Relaxed structures from a DFT study of a regular Si-Si bond near the interface of SiO2 on Si0.75Ge0.25(001) strained to Si

They can include metastable forms and reference structures, such as a clean host or a free molecule. Learned potentials proposed many of the starting structures, and made any amorphous part.

A periodic cell (Ge40H12O138Si226, charge +2), relaxed in HSE06:
416
Lattice="10.8886 10.8886 0 -10.8886 10.8886 0 0.5327 0.1803 30.2467" pbc="T T T"
O -8.063 8.194 0.178
O 2.828 8.193 0.166
O -2.556 2.707 0.274
O -2.555 13.597 0.277
Si 1.668 7.102 0.604
Si -6.946 9.318 0.645
Si 3.956 9.311 0.623
Si -6.459 15.022 0.637
Si 4.415 15.009 0.64
Si 1.67 17.986 0.611
Si -9.6 12.161 0.71
Si 1.289 12.158 0.72
Si -3.427 7.371 0.783
Si -1.735 9.105 0.758
Si 7.256 12.449 0.769
Si -3.628 12.45 0.778
Si -3.42 18.261 0.778
Si -1.73 19.996 0.752
Si -1.445 3.777 0.857
Si -1.437 14.665 0.852
Si 2.833 5.423 1.852
Si 5.592 8.197 1.947
Si 2.83 16.307 1.859
Si -2.569 5.517 1.992
Si -5.3 8.199 1.955
Si 0.102 8.202 1.976
Si -8.069 10.916 1.983
Si 2.837 10.914 1.967
Si -2.562 16.406 1.985
Si 0.1 19.088 1.975
Si -2.583 10.848 2.109
Si 8.3 10.845 2.1
Si 5.682 13.648 2.054
Si -5.203 13.654 2.058
Si 0.06 2.602 2.181
Si 0.066 13.498 2.183
Si 1.516 4.066 3.309
Si -6.682 6.776 3.267
Si 4.211 6.781 3.263
Si 1.483 9.55 3.343
Si -6.677 12.292 3.319
Si 4.213 12.286 3.318
Si 1.515 14.957 3.318
Si -3.897 4.138 3.402
Si -1.184 6.805 3.378
Si -9.417 9.542 3.351
Si -4.026 9.548 3.409
Si 6.86 9.545 3.405
Si -3.886 15.032 3.403
Si -1.185 17.692 3.379
Si -1.261 12.173 3.522
Si 9.616 12.167 3.518
Ge 0.148 5.404 4.749
Si -8.02 8.162 4.663
Si -2.587 8.183 4.712
Si 2.877 8.17 4.66
Si -8.012 13.644 4.711
Si 2.876 13.637 4.709
Ge -5.349 16.337 4.742
Ge 5.528 16.326 4.746
Si -2.592 19.069 4.71
Si -2.584 2.746 4.78
Ge 0.14 10.824 4.838
Ge -5.378 10.911 4.779
Ge 5.509 10.906 4.777
Si -2.57 13.643 4.784
Ge 0.147 16.294 4.753
Ge 0.119 21.701 4.837
Ge -3.949 6.83 6.135
Ge 1.536 6.827 6.122
Si -6.731 9.496 6.127
Si 4.161 9.501 6.138
Ge -9.375 12.276 6.141
Si -6.694 14.967 6.145
Ge -3.944 17.725 6.15
Ge 1.531 17.707 6.134
Si -1.227 4.056 6.161
Si -1.268 9.48 6.177
Ge -3.956 12.292 6.168
Ge 1.527 12.283 6.163
Ge 6.922 12.286 6.174
Si -1.217 14.949 6.178
Si 4.181 14.952 6.152
Si -1.284 20.358 6.187
Si 0.114 2.719 7.542
Si -2.59 5.416 7.505
Si 2.873 5.443 7.531
Si -5.352 8.185 7.515
Si 0.117 8.153 7.519
Si 5.543 8.196 7.531
Si -8.048 10.859 7.515
Si -2.587 10.881 7.534
Si 2.856 10.865 7.54
Si 8.28 10.869 7.543
Si -5.34 13.646 7.535
Si 5.53 13.626 7.546
Si -2.578 16.315 7.522
Si 2.858 16.311 7.543
Si 0.101 19.027 7.527
Si 0.131 13.621 7.567
Si -1.252 6.795 8.849
Si -6.707 12.261 8.837
Si 1.505 4.065 8.863
Si 4.196 6.832 8.9
Si -3.963 9.518 8.864
Si 1.481 9.505 8.879
Si 6.914 9.525 8.91
Si -1.248 12.259 8.905
Si 4.187 12.252 8.895
Si 9.619 12.255 8.894
Si -3.935 14.962 8.886
Si 1.508 14.955 8.926
Si 6.929 14.96 8.87
Si -1.246 17.678 8.895
Si 4.195 17.7 8.886
Si 1.473 20.384 8.863
Ge 0.102 5.41 10.228
Si -2.598 8.152 10.208
Ge -5.358 10.899 10.222
Si -8.015 13.617 10.226
Si -2.602 19.043 10.244
Si 2.826 19.052 10.247
Si 2.847 8.196 10.277
Ge 0.11 10.857 10.28
Ge 5.527 10.886 10.312
Si -2.586 13.633 10.283
Si 2.882 13.611 10.292
Si 8.256 13.614 10.261
Ge -5.311 16.33 10.267
Ge 0.097 16.301 10.309
Ge 5.562 16.314 10.271
Ge 0.086 21.728 10.255
Si -1.298 4.088 11.618
Ge 1.477 6.797 11.647
Si -6.71 9.518 11.597
Si -1.296 9.473 11.621
Ge -9.374 12.247 11.615
Si -6.682 14.944 11.637
Ge -3.931 6.822 11.672
Si 4.154 9.533 11.722
Si 9.598 9.479 11.654
Ge 1.529 12.237 11.688
Ge -3.987 12.273 11.661
Ge 6.895 12.3 11.739
Si -1.262 14.944 11.729
Si 4.225 14.95 11.697
Ge -3.929 17.704 11.711
Ge 1.503 17.696 11.715
Si 0.071 2.718 12.91
Si 2.895 5.423 13
Si 0.038 8.122 13.001
Si -5.356 8.218 12.975
Si -8.038 10.841 13.009
Si -2.667 10.807 12.975
Si 8.244 10.814 13.027
Si 0.135 13.586 13.045
Si -2.578 5.426 13.072
Si 5.54 8.185 13.051
Si -5.345 13.661 13.079
Si -2.598 16.311 13.135
Si 2.903 16.299 13.074
Si 0.034 19.033 13.059
Si 2.849 10.884 13.161
Si 5.534 13.671 13.192
Si 1.43 4.085 14.244
Si -1.287 12.153 14.243
Si 1.402 9.422 14.348
Si 9.638 12.224 14.259
Si 1.468 20.363 14.346
Si 4.199 6.812 14.395
Si -4.019 9.5 14.396
Si 6.878 9.513 14.444
Si -6.622 12.166 14.381
Si 1.541 14.916 14.4
Si 4.255 17.759 14.358
Si -1.291 6.828 14.452
Si -3.969 14.954 14.511
Si 6.988 15.034 14.519
Si -1.258 17.686 14.511
Si 4.171 12.302 14.576
Si 2.543 2.41 15.439
Si -0.015 10.749 15.616
Si 11.021 10.908 15.6
Si 2.808 8.147 15.725
Si -2.524 13.512 15.683
Si 8.413 13.557 15.736
Si 2.806 19.021 15.711
Ge 0.189 5.466 15.75
Ge -5.129 5.753 15.849
Si -2.65 8.219 15.814
Si 8.247 8.197 15.829
Ge 0.188 16.273 15.798
Ge 5.507 5.476 15.899
Ge -5.324 10.863 15.892
Ge 5.591 10.919 15.912
Si 2.991 13.845 15.955
O 1.314 1.322 16.198
O 1.036 11.785 16.32
Si -0.81 3.757 17.021
Si -0.847 14.505 16.977
O 2.662 2.996 17.126
Si 1.74 6.617 17.132
Si -6.95 9.592 17.103
Si 3.953 9.627 17.101
Si -1.525 9.775 17.109
Si 9.461 9.798 17.107
Si -3.638 12.06 17.112
Si 4.192 15.48 17.069
Si 1.79 17.431 17.111
Si 7.312 12.065 17.164
Si 3.859 4.393 17.384
Si 0.98 2.353 17.523
Ge 6.814 7.084 17.485
Ge -3.987 7.196 17.52
Si 0.778 12.902 17.466
O 2.283 13.519 17.454
O -2.59 10.917 17.636
O 8.431 10.953 17.644
O 3.017 16.486 17.634
H -7.904 10.548 17.738
O 2.791 5.523 17.8
H 2.997 10.556 17.758
H -1.318 14.899 18.316
O 5.017 14.852 18.319
H -1.19 4.092 18.401
O 0.999 7.302 18.389
O -4.205 12.925 18.37
O 1.065 18.063 18.418
O -0.832 19.895 18.396
O -1.002 9.005 18.454
O 6.819 12.915 18.458
Si 5.296 8.558 18.625
O -6.079 14.764 18.56
Si -5.575 8.586 18.656
O 0.699 1.401 18.77
O 0.277 12.121 18.787
O -3.349 4.489 19.127
Si 6.309 14.31 19.107
O -3.464 15.369 19.111
O -1.376 17.36 19.143
O -1.339 6.447 19.203
Si -0.332 7.727 19.192
Si -4.638 14.255 19.163
Si -0.274 18.561 19.154
Si -2.914 6.043 19.403
O 5.956 9.844 19.413
Si -2.938 16.906 19.378
O -5.014 9.891 19.488
O -6.14 7.544 19.787
O 4.726 7.559 19.796
Si 0.202 1.288 20.355
Si 0.013 12.148 20.38
O 9.486 12.119 20.627
O 5.824 14.04 20.6
O 0.155 19.033 20.633
O 0.124 8.177 20.667
O -1.574 12.089 20.747
O -4.966 13.904 20.679
Si 5.712 10.446 20.907
O -10.081 10.771 20.878
O 0.66 13.514 20.905
O 0.773 2.648 20.96
O -3.164 6.322 20.985
Si -5.27 10.41 21.01
O 0.687 10.801 20.986
O 4.696 11.693 20.976
O -3.14 17.163 20.971
O -6.273 11.67 21.113
O 3.247 13.839 21.25
O -7.558 13.92 21.271
Si -6.33 7.663 21.401
Si 4.609 7.723 21.415
O 7.14 10.979 21.405
Si 4.716 13.24 21.46
Si 0.033 9.47 21.64
O -3.858 10.895 21.584
Si -6.142 13.221 21.553
Si 0.104 20.353 21.566
O 1.662 5.029 21.658
O 1.592 15.854 21.652
O 3.035 18.149 21.731
O 3.087 7.352 21.802
O -5.956 9.186 21.818
O 5.054 9.242 21.778
O 9.428 9.799 21.799
Si 8.678 11.226 21.752
Si 1.778 14.236 21.811
Si 1.87 3.421 21.86
O -1.542 9.745 21.901
Si -2.309 11.167 21.873
O -5.369 6.668 22.215
O 5.566 6.709 22.211
Si -3.874 6.111 22.436
Si -3.843 17 22.433
Si 2.374 6.141 22.603
Si 2.323 16.964 22.572
O -3.902 4.554 22.882
O -3.906 15.452 22.907
O 0.785 9.182 23.025
O 5.225 13.408 22.984
O 0.828 20.078 22.966
O -5.666 13.424 23.076
O 8.751 11.928 23.192
O 1.61 2.886 23.348
O -2.183 11.889 23.298
O 1.515 13.703 23.305
O 3.508 5.298 23.386
O 3.463 16.145 23.369
O -3.175 6.969 23.612
O -3.113 17.859 23.587
O 1.358 6.731 23.693
O 1.326 17.608 23.655
Si 6.204 14.381 23.835
Si -4.671 14.411 23.897
H 2.007 3.315 24.112
H 1.951 14.11 24.059
Si 0.663 8.094 24.211
Si 0.691 19.001 24.167
O -0.869 7.76 24.492
O -0.846 18.724 24.489
Si 8.131 12.111 24.675
O 7.215 13.442 24.665
O -3.669 13.477 24.74
Si -2.8 12.112 24.767
Si 3.937 5.159 24.929
O 5.327 15.225 24.896
O -5.54 15.281 24.942
Si 3.919 16.002 24.902
Si -2.26 18.139 24.938
Si -2.302 7.234 24.951
O 7.26 10.796 25.097
O -3.705 10.819 25.173
O 1.349 8.658 25.536
O 1.417 19.571 25.466
O 2.751 4.253 25.57
O 4.066 6.616 25.584
O 2.74 15.099 25.556
O 4.067 17.452 25.575
O 9.376 12.353 25.673
O -2.094 16.737 25.743
O -2.156 5.832 25.759
O -1.558 12.329 25.771
O -2.928 8.387 25.905
O 7.963 8.374 25.9
O -5.444 8.827 25.962
O 5.462 8.864 25.957
Si 6.913 9.585 26.133
H -8.019 10.635 26.143
H 2.812 10.646 26.087
Si -4.008 9.567 26.168
O 0.782 2.706 26.395
O 0.761 13.583 26.407
Si -6.337 7.659 26.665
Si 4.561 7.709 26.672
Si -8.72 9.46 26.668
Si 2.145 9.48 26.676
Si -0.717 2.241 26.839
Si 2.047 3.587 26.867
Si -0.73 13.138 26.89
Si 2.033 14.463 26.861
O -1.526 3.608 27.19
Si -1.911 5.187 27.223
O -1.525 14.519 27.216
Si -1.897 16.102 27.221
O -7.638 8.398 27.284
O 3.264 8.456 27.287
O 6.946 10.241 27.619
O -7.747 13.531 27.576
O 3.12 13.522 27.586
O -3.977 10.194 27.667
O 5.297 15.049 27.666
O -5.582 15.07 27.669
O -5.479 6.838 27.775
O 5.403 6.869 27.783
O 1.099 9.991 27.801
O 1.626 15.676 27.833
O 1.086 20.836 27.77
O 1.634 4.782 27.854
O -0.698 6.021 27.929
O -0.695 16.932 27.946
O -5.502 12.363 28.003
O 5.363 12.35 28
O -3.278 16.293 28.027
O -3.276 5.358 28.062
O -0.543 12.096 28.123
O 10.338 12.061 28.052
Si -6.303 13.739 28.263
Si 4.566 13.726 28.266
Si 6.032 16.339 28.339
Si -4.853 16.368 28.335
Si -4.732 11.138 28.741
Si 6.167 11.138 28.719
Si 0.58 5.541 28.806
Si 0.128 10.785 28.817
Si 11.021 10.774 28.779
Si 0.587 16.43 28.804
O -0.971 9.754 29.428
O 9.927 9.759 29.424
O 1.383 6.743 29.526
O 5.14 10.185 29.535
O 1.397 17.623 29.529
H -3.173 7.306 29.598
O -5.783 10.22 29.564
H -3.163 18.2 29.592
O -3.658 11.827 29.723
O 7.228 11.836 29.708
O -6.47 14.048 29.845
O 4.401 14.036 29.848
O 0.018 4.485 29.879
O 0.028 15.365 29.872
O -5.091 16.272 29.943
O 5.781 16.257 29.945
H 2.395 2.408 30.01
H 2.367 13.271 29.98
O 0.939 11.243 30.133
O -9.925 11.269 30.069

A periodic cell (Ge40H12O138Si226), relaxed in HSE06:
416
Lattice="10.8886 10.8886 0 -10.8886 10.8886 0 0.5327 0.1803 30.2467" pbc="T T T"
O -8.059 8.198 0.163
O 2.829 8.199 0.181
O -2.55 2.713 0.269
O -2.551 13.603 0.276
Si 1.672 7.103 0.615
Si -6.937 9.314 0.642
Si 4.426 15.011 0.629
Si 1.671 17.991 0.596
Si 3.945 9.322 0.657
Si -9.591 12.154 0.714
Si 1.301 12.163 0.713
Si -6.465 15.009 0.653
Si -3.414 7.378 0.786
Si -1.724 9.112 0.769
Si -3.624 12.454 0.776
Si 7.266 12.453 0.768
Si -3.416 18.267 0.787
Si -1.722 19.995 0.761
Si -1.436 3.78 0.856
Si -1.436 14.675 0.853
Si 2.839 16.315 1.841
Si 2.84 5.426 1.863
Si -2.553 5.523 1.991
Si -5.289 8.205 1.954
Si 0.112 8.209 1.985
Si 5.6 8.21 1.957
Si -8.049 10.922 1.981
Si 2.834 10.928 1.991
Si 5.697 13.658 2.047
Si -2.552 16.415 1.993
Si 0.115 19.094 1.974
Si -2.574 10.857 2.11
Si 8.315 10.855 2.099
Si -5.191 13.656 2.065
Si 0.073 2.608 2.177
Si 0.078 13.506 2.174
Si 1.526 4.072 3.316
Si -6.671 6.782 3.258
Si 4.223 6.79 3.269
Si -9.4 9.551 3.349
Si -6.663 12.296 3.326
Si 4.232 12.304 3.32
Si 1.534 14.97 3.308
Si -3.88 4.146 3.398
Si -1.172 6.811 3.383
Si -4.016 9.555 3.409
Si 1.488 9.559 3.358
Si 6.878 9.561 3.408
Si -3.875 15.041 3.407
Si -1.167 17.704 3.381
Si -1.248 12.185 3.519
Si 9.632 12.177 3.518
Ge -5.339 5.453 4.734
Si -7.998 8.175 4.66
Si -2.573 8.194 4.712
Si 2.894 8.185 4.665
Si -7.994 13.655 4.715
Si 2.909 13.67 4.706
Ge 0.175 16.312 4.75
Ge -5.33 16.353 4.747
Si -2.564 19.092 4.712
Si -2.561 2.762 4.779
Ge 0.166 5.416 4.755
Ge 0.151 10.842 4.845
Ge -5.359 10.921 4.784
Ge 5.536 10.931 4.779
Si -2.551 13.658 4.784
Ge 0.145 21.719 4.835
Ge -3.933 6.84 6.134
Ge 1.556 6.841 6.125
Si -6.711 9.509 6.131
Si 4.187 9.525 6.131
Ge -9.354 12.291 6.149
Ge 1.559 12.312 6.14
Si -6.674 14.982 6.147
Ge -3.916 17.747 6.143
Ge 1.56 17.727 6.137
Si -1.206 4.068 6.168
Si -1.255 9.49 6.179
Ge -3.934 12.305 6.168
Ge 6.951 12.309 6.18
Si -1.189 14.968 6.167
Si 4.221 14.982 6.161
Si -1.253 20.382 6.192
Si -2.57 5.434 7.506
Si 2.897 5.463 7.533
Si -5.328 8.198 7.516
Si 0.136 8.169 7.52
Si 5.578 8.227 7.52
Si -8.019 10.88 7.521
Si -2.567 10.894 7.535
Si 2.889 10.907 7.52
Si 0.173 13.647 7.545
Si -5.312 13.664 7.534
Si -2.54 16.343 7.508
Si 2.901 16.348 7.55
Si 0.143 19.06 7.532
Si 0.143 2.741 7.551
Si 8.321 10.903 7.55
Si 5.578 13.662 7.558
Si 1.508 9.552 8.842
Si -6.678 12.283 8.841
Si 1.536 4.086 8.873
Si -1.234 6.806 8.851
Si 4.232 6.864 8.88
Si -3.944 9.528 8.866
Si 6.951 9.556 8.902
Si -1.199 12.278 8.871
Si 4.224 12.288 8.885
Si 9.659 12.283 8.918
Si -3.895 14.991 8.862
Si 1.553 14.979 8.908
Si 6.985 14.98 8.906
Si -1.206 17.705 8.884
Si 4.221 17.744 8.916
Si 1.507 20.418 8.885
Ge 0.12 5.426 10.232
Si -2.576 8.166 10.213
Si 2.883 8.261 10.224
Ge -5.336 10.907 10.221
Si -7.975 13.647 10.236
Si -2.519 13.66 10.229
Ge -5.267 16.363 10.238
Si -2.553 19.082 10.23
Ge 0.137 10.877 10.266
Ge 5.577 10.939 10.297
Si 2.907 13.63 10.287
Si 8.337 13.653 10.32
Ge 0.165 16.34 10.283
Ge 5.591 16.338 10.28
Si 2.87 19.119 10.295
Ge 0.138 21.773 10.288
Ge 1.5 6.878 11.565
Si -1.262 9.489 11.615
Ge -3.905 12.284 11.578
Si -6.623 14.988 11.618
Si -1.185 4.094 11.716
Ge -3.907 6.839 11.686
Si 9.638 9.511 11.66
Si -6.698 9.612 11.681
Si 4.191 9.586 11.678
Ge 1.555 12.245 11.683
Ge -9.321 12.291 11.656
Si -1.188 14.968 11.671
Si 4.242 14.972 11.695
Ge -3.882 17.74 11.676
Ge 1.532 17.739 11.727
Ge 6.947 12.324 11.757
Si 2.924 5.544 12.886
Si -2.639 10.824 12.949
Si 0.072 8.14 12.991
Si -5.337 8.243 12.985
Si 5.597 8.262 12.987
Si 0.16 13.601 13.03
Si -5.222 13.665 12.979
Si 0.241 2.767 13.059
Si -2.548 5.443 13.086
Si 8.323 10.862 13.051
Si -7.987 10.982 13.135
Si 2.928 16.328 13.078
Si -2.493 16.355 13.05
Si 0.088 19.094 13.082
Si 2.871 10.886 13.155
Si 5.547 13.69 13.181
Si -1.26 12.159 14.231
Si 1.679 4.203 14.297
Si 4.256 6.88 14.278
Si 9.731 12.234 14.32
Si 1.453 9.4 14.364
Si -3.999 9.533 14.386
Si 6.916 9.544 14.422
Si -6.554 12.409 14.433
Si 1.558 14.936 14.39
Si -3.843 14.982 14.363
Si 4.261 17.796 14.378
Si 1.474 20.448 14.4
Si -1.247 6.837 14.454
Si 6.996 15.038 14.51
Si -1.238 17.725 14.491
Si 4.178 12.318 14.563
Si 3.591 3.486 15.508
Ge 5.446 5.333 15.637
Si 0.015 10.747 15.597
Ge 0.225 5.441 15.714
Si 2.854 8.078 15.73
Si -2.51 13.529 15.652
Si 8.413 13.565 15.711
Si 2.808 19.065 15.732
Ge -5.122 5.758 15.842
Si 8.177 8.137 15.825
Si -2.629 8.235 15.798
Ge -5.311 10.933 15.834
Si 11.025 10.9 15.766
Ge 0.196 16.294 15.775
Ge 5.585 10.919 15.887
Si 3.002 13.864 15.952
O 1.042 11.806 16.306
O 1.169 1.047 16.566
Si -0.781 3.704 16.949
Si -0.846 14.522 16.955
Si 1.75 6.529 17.141
Si -6.905 9.648 17.083
Si 3.962 9.613 17.083
Si 9.384 9.734 17.101
Si -1.511 9.793 17.093
Si -3.639 12.072 17.091
Si 7.299 12.063 17.126
Si 4.188 15.507 17.074
Si 1.773 17.455 17.114
Ge 6.684 6.955 17.397
O 2.285 13.536 17.448
Ge -3.962 7.191 17.507
Si 0.778 12.919 17.453
O 8.332 10.888 17.621
O -2.555 10.956 17.617
O 3.004 16.508 17.636
Si 0.792 2.157 17.701
Si 3.259 3.857 17.725
H 2.989 10.545 17.712
O 2.719 5.399 17.829
H -7.832 10.581 17.776
H -1.256 4.228 18.238
O 2.14 2.832 18.342
H -1.349 14.909 18.286
O 5.006 14.887 18.336
O 1.021 7.321 18.356
O -0.991 9.017 18.441
O -4.253 12.896 18.356
O 6.792 12.922 18.414
O 0.983 18.023 18.419
O -0.958 19.822 18.42
O -6.19 14.712 18.48
Si 5.264 8.498 18.617
Si -5.556 8.587 18.622
O 0.012 1.309 18.84
O 0.288 12.13 18.778
Si -4.783 14.216 19.118
Si 6.301 14.303 19.094
O -3.588 15.317 19.123
O -1.473 17.278 19.118
Si -0.379 18.488 19.145
O -3.36 4.481 19.159
O -1.324 6.455 19.197
Si -0.312 7.729 19.155
Si -3.051 16.854 19.332
Si -2.893 6.031 19.392
O 5.934 9.734 19.499
O -4.97 9.854 19.501
O -6.178 7.551 19.742
O 4.639 7.483 19.753
Si -0.139 1.196 20.433
Si 0.008 12.137 20.364
O 0.138 8.172 20.64
O -5.134 13.862 20.638
O 5.81 13.985 20.582
O 0.028 18.924 20.649
O -1.579 12.067 20.731
O 9.175 12.008 20.829
O 0.637 13.502 20.917
O -3.249 17.156 20.932
O 0.55 21.578 20.904
O -3.132 6.313 20.986
Si 5.563 10.338 20.966
Si -5.258 10.362 21.016
O 0.688 10.796 20.981
O 4.633 11.655 20.956
O 0.556 2.493 21.065
O -6.307 11.579 21.134
O 3.231 13.825 21.244
O -7.717 13.753 21.334
Si -6.338 7.625 21.357
Si 4.455 7.626 21.36
Si 4.694 13.201 21.438
Si -6.252 13.141 21.547
Si 0.04 9.453 21.617
O -3.861 10.885 21.605
O 1.577 15.842 21.644
Si -0.065 20.241 21.58
O 1.512 4.862 21.723
O 2.949 7.167 21.705
O 6.929 10.767 21.692
O 3.023 18.137 21.719
O -5.911 9.118 21.826
O 4.752 9.173 21.755
Si 1.766 14.225 21.805
Si 1.7 3.244 21.904
O 9.252 9.609 21.878
O -1.535 9.725 21.888
Si 8.486 11.03 21.925
Si -2.305 11.145 21.861
O -5.393 6.582 22.135
O 5.463 6.692 22.199
Si -3.89 6.07 22.402
Si -3.942 16.979 22.391
Si 2.262 6.004 22.587
Si 2.309 16.954 22.558
O -3.906 4.512 22.858
O -3.992 15.423 22.853
O 0.794 9.144 23.002
O 5.206 13.372 22.966
O 0.724 20.009 22.961
O -5.728 13.374 23.059
O -2.159 11.863 23.29
O 1.511 13.701 23.307
O 1.488 2.75 23.421
O 3.436 5.225 23.379
O 8.7 11.716 23.36
O 3.449 16.131 23.354
O -3.251 6.93 23.617
O -3.212 17.812 23.576
O 1.289 6.663 23.685
O 1.32 17.576 23.665
Si -4.726 14.371 23.85
Si 6.186 14.35 23.81
H 1.952 3.188 24.139
H 1.952 14.118 24.051
Si 0.622 8.049 24.174
Si 0.622 18.942 24.164
O -0.929 7.764 24.417
O -0.908 18.617 24.474
Si -2.805 12.107 24.74
O 7.19 13.424 24.663
O -3.691 13.458 24.682
Si 8.055 12.067 24.783
Si 3.894 5.104 24.91
Si -2.339 7.219 24.922
O -5.58 15.231 24.921
O 5.312 15.204 24.87
Si 3.913 15.996 24.881
Si -2.345 18.09 24.916
O -3.705 10.813 25.164
O 7.126 10.811 25.235
O 1.282 8.589 25.527
O 4.078 17.451 25.544
O 1.313 19.534 25.479
O 2.724 4.198 25.577
O 4.03 6.558 25.578
O 2.733 15.109 25.557
O -2.14 5.833 25.75
O -2.182 16.7 25.745
O -1.573 12.344 25.757
O 9.289 12.337 25.79
O -2.956 8.369 25.892
O 7.908 8.351 25.875
O -5.463 8.843 25.97
O 5.399 8.819 25.996
H 2.789 10.556 26.04
H -8.076 10.596 26.057
Si 6.846 9.534 26.193
Si -4.016 9.566 26.159
O 0.746 2.69 26.437
O 0.757 13.585 26.415
Si -6.36 7.662 26.644
Si -8.773 9.441 26.632
Si 4.503 7.646 26.678
Si 2.097 9.416 26.651
Si -0.752 2.244 26.901
Si 2.023 3.566 26.885
Si -0.739 13.135 26.883
Si 2.034 14.464 26.861
O -1.54 3.629 27.232
Si -1.911 5.211 27.226
O -7.679 8.386 27.242
O -1.539 14.51 27.222
Si -1.924 16.089 27.221
O 3.193 8.378 27.283
O -7.771 13.516 27.606
O 3.133 13.524 27.575
O 6.907 10.142 27.701
O -3.966 10.196 27.658
O -5.587 15.04 27.677
O 5.317 15.045 27.652
O -5.516 6.839 27.767
O 5.361 6.825 27.79
O 1.071 9.973 27.772
O 1.628 15.673 27.838
O 1.078 20.862 27.757
O 1.629 4.788 27.851
O -0.696 6.042 27.933
O -0.702 16.925 27.912
O -3.284 5.408 28.045
O -5.52 12.345 28.005
O 5.382 12.341 27.986
O -0.554 12.085 28.108
O 10.331 12.081 28.125
O -3.289 16.28 28.057
Si -6.319 13.719 28.278
Si 4.585 13.721 28.251
Si -4.868 16.34 28.346
Si 6.024 16.351 28.325
Si -4.726 11.132 28.737
Si 6.156 11.126 28.744
Si 0.581 5.55 28.807
Si 0.129 10.782 28.804
Si 11.025 10.772 28.8
Si 0.576 16.437 28.79
O 9.934 9.745 29.427
O -0.963 9.76 29.437
O 1.389 6.746 29.533
O 1.384 17.635 29.515
H -3.155 7.318 29.599
O -5.767 10.203 29.557
O 5.096 10.229 29.574
H -3.162 18.202 29.601
O -3.658 11.836 29.716
O 7.232 11.834 29.709
O 4.426 14.033 29.833
O 0.02 4.488 29.872
O -6.475 14.031 29.86
O 0.012 15.381 29.861
O 5.782 16.265 29.931
H 2.377 2.391 29.989
H 2.394 13.281 29.987
O -5.101 16.256 29.953
O -9.909 11.235 30.094
O 0.971 11.252 30.095
